Relaxed structures from a DFT study of interstitial B at the coincidence interface of tetragonal MoSi2(110) with N-terminated TiN(111)

They can include metastable forms and reference structures, such as a clean host or a free molecule. Learned potentials proposed many of the starting structures, and made any amorphous part.

A periodic cell (BMo26N36Si52Ti27), relaxed in r2SCAN with the first 30 atoms held:
142
Lattice="9.0347 0 0 4.4959 7.8367 0 1.022 0.5919 23.6454" pbc="T T T"
Ti 1.481 0.875 19.153
Ti 4.508 0.895 19.246
Ti 7.517 0.874 19.198
Ti 2.994 3.488 19.2
Ti 5.972 3.499 19.177
Ti 9.009 3.476 19.153
Ti 4.486 6.066 19.177
Ti 10.533 6.091 19.246
Ti 7.482 6.087 19.255
N 4.514 2.606 20.216
N 9.011 5.101 20.225
N 6.029 5.245 20.211
N 12.02 5.245 20.216
N 7.388 7.903 20.225
N 10.524 2.616 20.314
N 10.594 7.89 20.313
N 7.52 2.629 20.369
N 13.536 7.84 20.369
Mo 9.047 1.76 21.849
Si 6.799 3.035 22.034
Si 11.227 3.023 22.005
Si 9.047 4.551 21.963
Si 13.53 7.013 22.034
Si 6.929 8.209 21.963
Si 11.17 8.223 22.036
Mo 4.515 1.828 22.251
Mo 6.718 5.645 22.257
Mo 11.346 5.633 22.251
Si 4.536 4.381 22.397
Si 8.975 6.952 22.472
Si 6.915 0.541 0.717
Si 9.103 1.808 0.661
Mo 6.88 3.122 0.749
Mo 4.597 7.063 0.748
Si 2.359 0.551 0.773
Si 4.621 1.818 0.773
Mo 2.342 3.125 0.823
Si 9.153 4.419 0.773
Si 4.635 4.453 0.824
Si 11.378 5.752 0.772
Mo 9.145 7.065 0.817
Si 6.84 5.731 0.865
Mo 3.499 1.184 3.047
Mo 8.015 1.191 3.027
Si 5.774 2.501 3.02
Si 10.271 2.497 3.043
Si 3.462 3.787 3.04
Si 7.996 3.784 3.027
Mo 10.259 5.113 3.047
Si 12.532 6.431 3.02
Si 5.716 7.72 3.027
Si 10.255 7.721 3.05
Mo 5.741 5.107 3.051
Si 8.023 6.428 3.053
Si 2.379 0.558 5.3
Si 6.912 0.565 5.295
Si 9.126 1.847 5.319
Si 4.616 1.851 5.301
Mo 2.358 3.16 5.296
Mo 6.888 3.155 5.306
Si 4.625 4.474 5.305
Si 9.15 4.475 5.301
Si 6.862 5.77 5.298
Si 11.382 5.77 5.303
Mo 4.606 7.091 5.306
Mo 9.137 7.085 5.299
Mo 3.492 1.223 7.54
Mo 5.741 5.137 7.534
Si 8.011 6.449 7.536
Si 5.758 2.532 7.573
Si 10.275 2.527 7.58
Si 3.469 3.817 7.564
Si 8.007 3.843 7.583
Mo 10.268 5.129 7.551
Si 12.528 6.447 7.586
Si 5.742 7.738 7.597
Si 10.275 7.761 7.556
Mo 8.023 1.226 7.65
Si 4.598 4.484 9.746
Mo 9.161 7.128 9.688
Si 4.608 1.856 9.773
Si 9.195 1.855 9.85
Mo 2.393 3.182 9.807
Mo 6.822 3.267 9.807
Si 6.895 5.811 9.768
Si 11.377 5.802 9.817
Mo 4.642 7.019 9.824
Si 2.484 0.498 9.856
Si 9.136 4.645 9.851
Si 6.867 0.559 10.087
B 7.518 1.89 11.559
Mo 9.069 3.354 11.887
Mo 1.313 0.926 11.989
Si 3.015 3.522 12.137
Si 5.955 3.563 12.108
Si 4.495 6.131 12.143
Si 9.081 7.018 12.118
N 7.285 2.538 12.934
N 4.509 2.818 12.945
N 5.853 5.143 13
N 12.195 5.15 12.973
N 10.724 2.724 13.114
N 9.015 5.359 13.071
N 7.596 7.795 13.06
N 13.509 7.611 13.15
N 10.364 7.74 13.218
Ti 9.067 1.694 14.171
Ti 7.587 4.383 14.218
Ti 5.944 1.61 14.301
Ti 3.037 1.664 14.283
Ti 10.466 4.414 14.303
Ti 6.087 6.986 14.268
Ti 11.913 6.984 14.257
Ti 4.498 4.349 14.471
Ti 8.973 6.929 14.527
N 7.512 0.855 15.443
N 9.012 3.459 15.442
N 1.494 0.861 15.464
N 2.993 3.477 15.521
N 6.016 3.464 15.488
N 7.471 6.038 15.54
N 4.489 6.08 15.528
N 4.487 0.878 15.553
N 10.532 6.072 15.551
Ti 4.5 2.601 16.748
Ti 7.497 2.599 16.659
Ti 10.526 2.613 16.663
Ti 6.024 5.221 16.728
Ti 9.005 5.211 16.738
Ti 7.509 7.833 16.744
Ti 10.489 7.819 16.747
Ti 13.499 7.808 16.685
Ti 12.014 5.22 16.755
N 2.982 1.74 17.938
N 6.028 1.737 17.946
N 9.007 1.731 17.925
N 7.51 4.325 17.931
N 10.513 4.335 17.938
N 5.982 6.974 17.93
N 4.491 4.348 17.966
N 9.003 6.961 17.998
N 12.024 6.98 17.951

A slab (Mo26N36Si52Ti27, net moment 1 μB), relaxed in r2SCAN with the first 30 atoms held:
141
Lattice="9.0347 0 0 4.4959 7.8367 0 0 0 35.65" pbc="T T F"
Ti 1.481 0.875 12.351
Ti 4.508 0.895 12.445
Ti 7.517 0.874 12.396
Ti 2.994 3.488 12.399
Ti 5.972 3.499 12.376
Ti 9.009 3.476 12.351
Ti 4.486 6.066 12.376
Ti 10.534 6.091 12.445
Ti 7.482 6.087 12.453
N 2.892 0.067 13.424
N 4.514 2.606 13.414
N 9.011 5.101 13.424
N 6.029 5.245 13.409
N 12.02 5.245 13.414
N 6.098 0.053 13.511
N 10.524 2.616 13.512
N 0.006 0.004 13.567
N 7.52 2.629 13.567
Mo 9.047 1.76 15.047
Si 2.433 0.373 15.161
Si 6.674 0.386 15.235
Si 2.192 3.023 15.203
Si 6.798 3.035 15.232
Si 9.047 4.551 15.161
Si 4.495 7.013 15.232
Mo 4.515 1.828 15.449
Mo 11.346 5.633 15.449
Mo 6.718 5.645 15.455
Si 4.536 4.381 15.595
Si 8.975 6.952 15.67
N 2.998 0.002 6.501
N 6.01 0.002 6.505
N 9.02 0.001 6.502
N 4.497 2.613 6.504
N 7.507 2.613 6.502
N 10.519 2.613 6.5
N 5.995 5.226 6.502
N 9.007 5.226 6.501
N 12.018 5.227 6.504
Ti 2.991 1.741 7.242
Ti 6 1.741 7.247
Ti 9.014 1.741 7.234
Ti 4.49 4.354 7.247
Ti 7.501 4.354 7.242
Ti 10.512 4.355 7.242
Ti 5.988 6.966 7.242
Ti 9 6.966 7.247
Ti 12.009 6.965 7.247
N 1.497 0.873 8.787
N 4.506 0.868 8.789
N 7.514 0.873 8.792
N 2.989 3.485 8.783
N 6.004 3.487 8.78
N 9.016 3.49 8.787
N 4.491 6.099 8.78
N 7.51 6.104 8.783
N 10.509 6.103 8.789
Ti 3.012 0.008 9.9
Ti 6.017 0.006 9.92
Ti 9.022 0 9.893
Ti 4.508 2.617 9.909
Ti 7.507 2.615 9.893
Ti 10.533 2.622 9.878
Ti 6.01 5.234 9.899
Ti 9.019 5.235 9.9
Ti 12.027 5.234 9.909
N 2.994 1.748 11.124
N 6.013 1.745 11.139
N 9.014 1.742 11.129
N 7.511 4.358 11.121
N 10.519 4.354 11.124
N 5.997 6.973 11.121
N 12.019 6.974 11.139
N 4.494 4.357 11.151
N 9.01 6.972 11.154
Si 10.125 2.385 17.499
Si 3.378 1.129 17.615
Si 7.934 1.116 17.558
Si 5.642 2.396 17.616
Mo 7.9 3.698 17.588
Si 10.173 4.994 17.614
Si 12.4 6.328 17.616
Mo 5.618 7.639 17.588
Mo 3.365 3.703 17.666
Si 5.654 5.029 17.669
Si 7.862 6.307 17.71
Mo 10.165 7.641 17.658
Si 2.241 0.445 19.867
Si 6.774 0.444 19.89
Mo 4.517 1.745 19.888
Mo 9.034 1.752 19.866
Si 2.258 3.061 19.883
Si 6.788 3.064 19.857
Si 9.013 4.348 19.867
Si 4.483 4.35 19.889
Mo 6.759 5.669 19.892
Mo 11.275 5.676 19.887
Si 4.516 6.991 19.859
Si 9.036 6.988 19.9
Si 3.397 1.108 22.144
Si 7.916 1.106 22.12
Si 5.631 2.401 22.143
Si 10.151 2.398 22.141
Mo 3.381 3.711 22.144
Mo 7.893 3.712 22.13
Si 10.165 5.023 22.138
Si 12.399 6.315 22.135
Mo 5.63 7.627 22.137
Mo 10.145 7.63 22.148
Si 5.642 5.021 22.17
Si 7.872 6.314 22.165
Si 2.265 0.436 24.423
Si 6.776 0.446 24.413
Mo 4.508 1.768 24.401
Mo 9.026 1.76 24.363
Si 2.272 3.071 24.436
Si 6.764 3.067 24.402
Si 8.995 4.351 24.379
Mo 6.762 5.665 24.433
Mo 11.285 5.657 24.396
Si 4.517 6.982 24.378
Si 9.034 6.991 24.414
Si 4.495 4.362 24.473
Si 10.062 5.106 26.538
Si 10.139 2.29 26.555
Mo 7.92 3.697 26.611
Si 12.469 6.351 26.62
Mo 5.633 7.615 26.567
Mo 10.196 7.623 26.568
Si 3.544 1.063 26.707
Si 7.919 1.097 26.677
Si 5.643 2.41 26.657
Mo 3.337 3.751 26.738
Si 7.895 6.391 26.794
Si 5.641 5.015 26.901
Mo 9.806 3.693 28.55
Si 11.114 5.815 28.617
Mo 2.206 1.605 28.662
Si 7.637 4.935 28.84
Si 6.435 6.865 28.819
Si 3.272 3.786 29.266

A slab (BMo26N36Si52Ti27, net moment 0.9 μB), relaxed in r2SCAN with the first 30 atoms held:
142
Lattice="9.0347 0 0 4.4959 7.8367 0 0 0 35.65" pbc="T T F"
Ti 1.481 0.875 12.351
Ti 4.508 0.895 12.445
Ti 7.517 0.874 12.396
Ti 2.994 3.488 12.399
Ti 5.972 3.499 12.375
Ti 9.009 3.476 12.351
Ti 4.486 6.066 12.375
Ti 10.533 6.091 12.445
Ti 7.482 6.087 12.453
N 2.892 0.066 13.424
N 4.514 2.606 13.414
N 9.011 5.101 13.424
N 6.029 5.245 13.409
N 12.02 5.245 13.414
N 6.098 0.053 13.511
N 10.524 2.616 13.512
N 0.005 0.003 13.567
N 7.52 2.629 13.567
Mo 9.047 1.76 15.047
Si 2.433 0.372 15.161
Si 6.674 0.386 15.235
Si 2.192 3.023 15.203
Si 6.799 3.035 15.232
Si 9.047 4.551 15.161
Si 4.495 7.013 15.232
Mo 4.515 1.828 15.449
Mo 11.346 5.633 15.449
Mo 6.718 5.645 15.455
Si 4.536 4.381 15.595
Si 8.975 6.952 15.67
B 7.509 0.87 6.135
N 6.24 0.135 6.423
N 8.787 0.138 6.426
N 7.51 2.343 6.426
N 4.497 2.615 6.526
N 10.525 2.617 6.52
N 6.014 5.237 6.464
N 8.996 5.235 6.461
N 12.019 5.225 6.526
N 7.496 7.824 6.461
Ti 7.504 4.341 7.209
Ti 5.978 6.975 7.209
Ti 9.023 6.979 7.197
Ti 2.995 1.739 7.28
Ti 4.496 4.357 7.283
Ti 10.512 4.359 7.28
Ti 5.875 1.82 7.49
Ti 9.145 1.817 7.466
Ti 12.016 6.817 7.49
N 1.494 0.86 8.725
N 4.505 0.853 8.726
N 6.017 3.494 8.718
N 9.004 3.494 8.725
N 4.504 6.107 8.718
N 7.508 6.102 8.671
N 10.495 6.109 8.726
N 2.993 3.487 8.774
N 7.51 0.871 8.881
Ti 3.016 0.013 9.886
Ti 1.513 2.63 9.941
Ti 5.994 5.225 9.883
Ti 9.026 5.236 9.886
Ti 6.029 0.013 9.976
Ti 9.014 0.012 9.953
Ti 4.485 2.635 9.954
Ti 7.514 2.602 9.954
Ti 2.996 5.205 9.954
N 2.995 1.733 11.135
N 9.019 1.745 11.145
N 7.512 4.368 11.113
N 10.508 4.362 11.135
N 6.006 6.969 11.113
N 9.004 6.968 11.143
N 6.006 1.747 11.153
N 4.504 4.362 11.163
N 12.018 6.966 11.154
Si 10.126 2.385 17.498
Si 3.378 1.129 17.614
Si 7.935 1.117 17.556
Si 5.643 2.396 17.616
Mo 7.901 3.699 17.588
Si 10.174 4.995 17.614
Si 12.4 6.329 17.616
Mo 5.619 7.639 17.588
Mo 3.366 3.703 17.667
Si 5.654 5.029 17.67
Si 7.863 6.308 17.71
Mo 10.166 7.642 17.658
Si 2.242 0.445 19.867
Si 6.775 0.445 19.89
Mo 4.519 1.746 19.889
Mo 9.035 1.753 19.866
Si 2.259 3.062 19.883
Si 6.79 3.064 19.857
Si 9.014 4.349 19.867
Si 4.484 4.351 19.889
Mo 6.76 5.67 19.893
Mo 11.276 5.677 19.887
Si 4.517 6.992 19.858
Si 9.037 6.988 19.901
Si 3.398 1.109 22.144
Si 7.917 1.107 22.12
Si 5.632 2.402 22.143
Si 10.153 2.399 22.141
Mo 3.382 3.712 22.144
Mo 7.894 3.713 22.131
Si 10.166 5.024 22.138
Si 12.4 6.316 22.135
Mo 5.631 7.628 22.137
Mo 10.146 7.631 22.148
Si 5.643 5.021 22.17
Si 7.873 6.316 22.165
Si 2.267 0.437 24.423
Si 6.777 0.447 24.413
Mo 4.51 1.769 24.402
Mo 9.028 1.761 24.363
Si 2.273 3.072 24.436
Si 6.765 3.068 24.402
Si 8.997 4.352 24.38
Mo 6.764 5.666 24.432
Mo 11.287 5.659 24.397
Si 4.519 6.983 24.378
Si 9.036 6.992 24.414
Si 4.497 4.363 24.473
Si 10.065 5.108 26.54
Si 10.141 2.292 26.555
Mo 7.922 3.699 26.61
Si 12.47 6.353 26.621
Mo 5.635 7.617 26.567
Mo 10.197 7.626 26.567
Si 3.546 1.064 26.707
Si 7.92 1.099 26.676
Si 5.645 2.412 26.656
Mo 3.339 3.752 26.739
Si 7.897 6.392 26.794
Si 5.644 5.016 26.901
Mo 9.81 3.694 28.551
Si 11.121 5.814 28.619
Mo 2.206 1.604 28.662
Si 7.641 4.936 28.84
Si 6.437 6.865 28.819
Si 3.275 3.782 29.265

A slab (Mo26N36Si52Ti27, net moment 0.9 μB), relaxed in r2SCAN with the first 30 atoms held:
141
Lattice="9.0347 0 0 4.4959 7.8367 0 0 0 35.65" pbc="T T F"
Ti 1.481 0.875 12.351
Ti 4.508 0.895 12.445
Ti 7.517 0.874 12.396
Ti 2.994 3.488 12.399
Ti 5.972 3.499 12.375
Ti 9.009 3.476 12.351
Ti 4.486 6.066 12.375
Ti 10.533 6.091 12.445
Ti 7.482 6.087 12.453
N 2.892 0.066 13.424
N 4.514 2.606 13.414
N 9.011 5.101 13.424
N 6.029 5.245 13.409
N 12.02 5.245 13.414
N 6.098 0.053 13.511
N 10.524 2.616 13.512
N 0.005 0.003 13.567
N 7.52 2.629 13.567
Mo 9.047 1.76 15.047
Si 2.433 0.372 15.161
Si 6.674 0.386 15.235
Si 2.192 3.023 15.203
Si 6.799 3.035 15.232
Si 9.047 4.551 15.161
Si 4.495 7.013 15.232
Mo 4.515 1.828 15.449
Mo 11.346 5.633 15.449
Mo 6.718 5.645 15.455
Si 4.536 4.381 15.595
Si 8.975 6.952 15.67
N 2.998 0.002 6.501
N 6.01 0.002 6.505
N 9.02 0.001 6.502
N 4.497 2.613 6.504
N 7.507 2.613 6.502
N 10.519 2.613 6.5
N 5.995 5.226 6.502
N 9.007 5.226 6.501
N 12.018 5.227 6.504
Ti 2.992 1.741 7.242
Ti 6 1.741 7.247
Ti 9.014 1.742 7.234
Ti 4.49 4.354 7.247
Ti 7.501 4.354 7.242
Ti 10.512 4.355 7.242
Ti 5.989 6.966 7.242
Ti 9 6.966 7.247
Ti 12.01 6.965 7.247
N 1.497 0.873 8.787
N 4.506 0.868 8.789
N 7.514 0.873 8.792
N 2.989 3.485 8.782
N 6.004 3.486 8.78
N 9.016 3.49 8.787
N 4.491 6.099 8.78
N 7.51 6.103 8.783
N 10.509 6.103 8.789
Ti 3.012 0.008 9.9
Ti 6.017 0.006 9.92
Ti 9.022 0 9.893
Ti 4.508 2.617 9.909
Ti 7.507 2.615 9.893
Ti 10.534 2.622 9.878
Ti 6.01 5.234 9.899
Ti 9.019 5.235 9.9
Ti 12.027 5.234 9.909
N 2.994 1.748 11.124
N 6.013 1.745 11.138
N 9.014 1.742 11.129
N 7.511 4.358 11.121
N 10.519 4.354 11.124
N 5.997 6.973 11.121
N 12.019 6.974 11.139
N 4.494 4.357 11.151
N 9.01 6.972 11.154
Si 10.125 2.385 17.499
Si 3.378 1.129 17.615
Si 7.934 1.116 17.559
Si 5.642 2.396 17.616
Mo 7.901 3.698 17.588
Si 10.174 4.994 17.614
Si 12.4 6.328 17.616
Mo 5.618 7.639 17.588
Mo 3.365 3.702 17.666
Si 5.654 5.028 17.669
Si 7.862 6.307 17.71
Mo 10.165 7.641 17.658
Si 2.241 0.445 19.867
Si 6.775 0.444 19.89
Mo 4.518 1.745 19.889
Mo 9.034 1.752 19.866
Si 2.258 3.061 19.883
Si 6.789 3.063 19.857
Si 4.484 4.35 19.889
Si 9.014 4.348 19.867
Mo 6.76 5.669 19.892
Mo 11.276 5.676 19.887
Si 4.517 6.991 19.859
Si 9.036 6.988 19.901
Si 3.398 1.108 22.144
Si 7.917 1.106 22.121
Si 5.631 2.401 22.143
Si 10.152 2.398 22.141
Mo 3.382 3.711 22.144
Mo 7.893 3.712 22.131
Si 10.166 5.023 22.138
Si 12.4 6.314 22.135
Mo 5.63 7.627 22.137
Mo 10.145 7.63 22.148
Si 5.642 5.02 22.17
Si 7.873 6.314 22.165
Si 2.266 0.436 24.423
Si 6.776 0.446 24.413
Mo 4.509 1.768 24.401
Mo 9.027 1.759 24.363
Si 2.273 3.07 24.437
Si 6.765 3.067 24.403
Si 8.997 4.351 24.38
Mo 6.763 5.665 24.432
Mo 11.287 5.657 24.397
Si 4.518 6.981 24.379
Si 9.035 6.991 24.414
Si 4.497 4.362 24.473
Si 10.065 5.107 26.541
Si 10.139 2.291 26.555
Mo 7.921 3.697 26.611
Si 12.47 6.351 26.622
Mo 5.634 7.615 26.567
Mo 10.196 7.624 26.567
Si 3.545 1.062 26.706
Si 7.92 1.097 26.676
Si 5.644 2.409 26.656
Mo 3.339 3.75 26.74
Si 7.896 6.391 26.795
Si 5.644 5.014 26.902
Mo 9.811 3.691 28.552
Si 11.125 5.81 28.619
Mo 2.205 1.6 28.661
Si 7.641 4.933 28.839
Si 6.435 6.861 28.82
Si 3.276 3.776 29.266

A slab (BMo26N36Si52Ti27, net moment 0.7 μB), relaxed in r2SCAN with the first 30 atoms held:
142
Lattice="9.0347 0 0 4.4959 7.8367 0 0 0 35.65" pbc="T T F"
Ti 1.481 0.875 12.351
Ti 4.508 0.895 12.445
Ti 7.517 0.874 12.396
Ti 2.994 3.488 12.399
Ti 5.972 3.499 12.375
Ti 9.009 3.476 12.351
Ti 4.486 6.066 12.375
Ti 10.533 6.091 12.445
Ti 7.482 6.087 12.453
N 2.892 0.066 13.424
N 4.514 2.606 13.414
N 9.011 5.101 13.424
N 6.029 5.245 13.409
N 12.02 5.245 13.414
N 6.098 0.053 13.511
N 10.524 2.616 13.512
N 0.005 0.003 13.567
N 7.52 2.629 13.567
Mo 9.047 1.76 15.047
Si 2.433 0.372 15.161
Si 6.674 0.386 15.235
Si 2.192 3.023 15.203
Si 6.799 3.035 15.232
Si 9.047 4.551 15.161
Si 4.495 7.013 15.232
Mo 4.515 1.828 15.449
Mo 11.346 5.633 15.449
Mo 6.718 5.645 15.455
Si 4.536 4.381 15.595
Si 8.975 6.952 15.67
N 2.998 0.001 6.501
N 6.01 0.002 6.505
N 9.02 0.001 6.502
N 4.497 2.613 6.504
N 7.507 2.613 6.502
N 10.519 2.613 6.5
N 5.995 5.226 6.502
N 9.007 5.226 6.501
N 12.018 5.227 6.504
Ti 2.991 1.741 7.242
Ti 6 1.741 7.247
Ti 9.014 1.741 7.234
Ti 4.49 4.354 7.247
Ti 7.501 4.354 7.242
Ti 10.512 4.355 7.242
Ti 5.989 6.966 7.242
Ti 9 6.966 7.247
Ti 12.01 6.965 7.247
N 1.497 0.873 8.787
N 4.506 0.868 8.789
N 7.514 0.873 8.792
N 2.989 3.485 8.783
N 6.004 3.486 8.78
N 9.016 3.49 8.787
N 4.491 6.099 8.78
N 7.51 6.104 8.783
N 10.509 6.103 8.789
Ti 3.012 0.008 9.9
Ti 6.017 0.006 9.92
Ti 9.022 0 9.893
Ti 4.508 2.617 9.909
Ti 7.507 2.615 9.893
Ti 10.534 2.622 9.878
Ti 6.01 5.234 9.899
Ti 9.019 5.235 9.899
Ti 12.027 5.234 9.91
N 2.994 1.747 11.124
N 6.013 1.745 11.138
N 9.014 1.742 11.129
N 7.511 4.358 11.121
N 10.519 4.354 11.124
N 5.997 6.973 11.121
N 12.019 6.974 11.138
N 4.494 4.357 11.151
N 9.01 6.972 11.155
Si 10.125 2.385 17.499
Si 3.378 1.129 17.614
Si 7.934 1.116 17.558
Si 5.642 2.396 17.616
Mo 7.9 3.699 17.59
Si 10.173 4.995 17.614
Si 12.399 6.328 17.616
Mo 5.618 7.639 17.59
Mo 3.364 3.703 17.667
Si 5.654 5.029 17.668
Si 7.862 6.307 17.709
Mo 10.165 7.641 17.659
Si 2.24 0.446 19.869
Si 6.774 0.446 19.893
Mo 4.517 1.746 19.889
Mo 9.033 1.754 19.868
Si 2.256 3.061 19.882
Si 6.79 3.064 19.857
Si 4.482 4.35 19.889
Si 9.014 4.349 19.868
Mo 6.76 5.669 19.893
Mo 11.276 5.676 19.891
Si 4.515 6.992 19.855
Si 9.038 6.989 19.897
Si 3.399 1.11 22.145
Si 7.918 1.109 22.131
Si 5.631 2.403 22.134
Si 10.147 2.401 22.142
Mo 7.897 3.711 22.137
Si 10.165 5.023 22.141
Si 12.398 6.318 22.134
Mo 5.626 7.63 22.135
Mo 3.381 3.707 22.15
Si 5.642 5.022 22.166
Si 7.875 6.316 22.152
Mo 10.144 7.635 22.152
Si 2.235 0.428 24.382
Si 6.784 0.453 24.408
Mo 4.515 1.768 24.427
Mo 9.032 1.754 24.39
Si 2.252 3.063 24.445
Si 6.775 3.071 24.399
Si 4.495 4.365 24.441
Si 8.994 4.364 24.403
Mo 6.756 5.667 24.405
Mo 11.281 5.672 24.396
Si 4.507 6.982 24.405
Si 9.038 6.982 24.413
Si 3.427 0.963 26.545
Mo 7.892 3.739 26.601
Si 10.16 5.051 26.577
Mo 5.657 7.609 26.61
Mo 10.17 7.644 26.613
Si 7.918 1.101 26.691
Si 5.681 2.446 26.727
Si 10.06 2.364 26.657
Mo 3.357 3.742 26.687
Si 5.618 5.044 26.736
Si 12.421 6.334 26.65
Si 7.919 6.301 26.785
B 4.297 1.999 28.141
Mo 2.292 1.563 28.636
Mo 10.009 3.821 28.715
Si 10.032 6.268 28.664
Si 7.737 4.942 28.858
Si 6.555 6.907 28.859
Si 3.511 3.667 29.183

A slab (BMo26N36Si52Ti27, net moment 0.8 μB), relaxed in r2SCAN with the first 30 atoms held:
142
Lattice="9.0347 0 0 4.4959 7.8367 0 0 0 35.65" pbc="T T F"
Ti 1.481 0.875 12.351
Ti 4.508 0.895 12.445
Ti 7.517 0.874 12.396
Ti 2.994 3.488 12.399
Ti 5.972 3.499 12.375
Ti 9.009 3.476 12.351
Ti 4.486 6.066 12.375
Ti 10.533 6.091 12.445
Ti 7.482 6.087 12.453
N 2.892 0.066 13.424
N 4.514 2.606 13.414
N 9.011 5.101 13.424
N 6.029 5.245 13.409
N 12.02 5.245 13.414
N 6.098 0.053 13.511
N 10.524 2.616 13.512
N 0.005 0.003 13.567
N 7.52 2.629 13.567
Mo 9.047 1.76 15.047
Si 2.433 0.372 15.161
Si 6.674 0.386 15.235
Si 2.192 3.023 15.203
Si 6.799 3.035 15.232
Si 9.047 4.551 15.161
Si 4.495 7.013 15.232
Mo 4.515 1.828 15.449
Mo 11.346 5.633 15.449
Mo 6.718 5.645 15.455
Si 4.536 4.381 15.595
Si 8.975 6.952 15.67
N 2.998 0.001 6.501
N 6.01 0.002 6.505
N 9.02 0.001 6.502
N 4.497 2.613 6.504
N 7.507 2.613 6.502
N 10.519 2.613 6.5
N 5.995 5.226 6.502
N 9.007 5.226 6.501
N 12.018 5.227 6.504
Ti 2.991 1.741 7.242
Ti 6 1.741 7.247
Ti 9.014 1.741 7.234
Ti 4.49 4.354 7.247
Ti 7.501 4.354 7.242
Ti 10.512 4.355 7.242
Ti 5.989 6.966 7.242
Ti 9 6.966 7.247
Ti 12.01 6.965 7.247
N 1.497 0.873 8.787
N 4.506 0.868 8.789
N 7.514 0.873 8.792
N 2.989 3.485 8.783
N 6.004 3.486 8.78
N 9.016 3.49 8.787
N 4.491 6.099 8.78
N 7.51 6.104 8.783
N 10.509 6.103 8.789
Ti 3.012 0.008 9.9
Ti 6.017 0.006 9.92
Ti 9.022 0 9.893
Ti 4.508 2.617 9.909
Ti 7.507 2.615 9.893
Ti 10.534 2.622 9.878
Ti 6.01 5.234 9.899
Ti 9.019 5.235 9.899
Ti 12.027 5.234 9.91
N 2.994 1.747 11.124
N 6.013 1.745 11.138
N 9.014 1.742 11.129
N 7.511 4.358 11.121
N 10.519 4.354 11.124
N 5.997 6.973 11.121
N 12.019 6.974 11.138
N 4.494 4.357 11.151
N 9.01 6.972 11.155
Si 10.125 2.385 17.499
Si 3.379 1.129 17.614
Si 7.935 1.116 17.557
Si 5.642 2.396 17.616
Mo 7.9 3.698 17.591
Si 10.174 4.994 17.614
Si 12.399 6.327 17.616
Mo 5.619 7.638 17.591
Mo 3.365 3.702 17.668
Si 5.655 5.028 17.668
Si 7.862 6.306 17.707
Mo 10.166 7.641 17.659
Si 2.241 0.445 19.869
Si 6.777 0.445 19.891
Mo 4.518 1.745 19.892
Mo 9.035 1.753 19.87
Si 2.257 3.06 19.883
Si 6.792 3.063 19.858
Si 4.481 4.347 19.887
Si 9.015 4.347 19.869
Mo 6.761 5.668 19.892
Mo 11.276 5.675 19.892
Si 4.517 6.992 19.855
Si 9.04 6.988 19.895
Si 3.4 1.11 22.142
Si 7.926 1.109 22.132
Si 5.633 2.401 22.136
Mo 7.898 3.709 22.142
Si 10.166 5.02 22.145
Si 7.877 6.313 22.145
Si 12.401 6.316 22.128
Mo 5.629 7.63 22.138
Si 10.149 2.399 22.151
Mo 3.378 3.708 22.155
Si 5.642 5.019 22.151
Mo 10.15 7.632 22.152
Si 2.242 0.428 24.401
Si 6.791 0.448 24.392
Mo 4.519 1.754 24.42
Mo 9.039 1.751 24.405
Si 6.778 3.064 24.413
Si 4.495 4.354 24.432
Si 8.997 4.358 24.425
Mo 6.753 5.668 24.391
Mo 11.287 5.662 24.406
Si 4.509 6.977 24.404
Si 9.035 6.988 24.388
Si 2.258 3.055 24.472
Si 3.429 1.077 26.606
Mo 7.867 3.753 26.613
Si 10.229 5.044 26.59
Si 7.827 6.329 26.625
Mo 5.649 7.605 26.621
Mo 10.145 7.627 26.603
Si 7.892 1.12 26.677
Si 10.046 2.345 26.74
Si 5.666 2.421 26.673
Mo 3.397 3.725 26.719
Si 5.613 5.009 26.72
Si 12.441 6.342 26.657
B 9.376 6.106 28.156
Si 4.515 0.455 28.72
Mo 2.364 1.592 28.723
Mo 9.981 3.88 28.687
Si 6.569 6.975 28.845
Si 7.767 4.994 28.916
Si 3.259 4.019 29.161
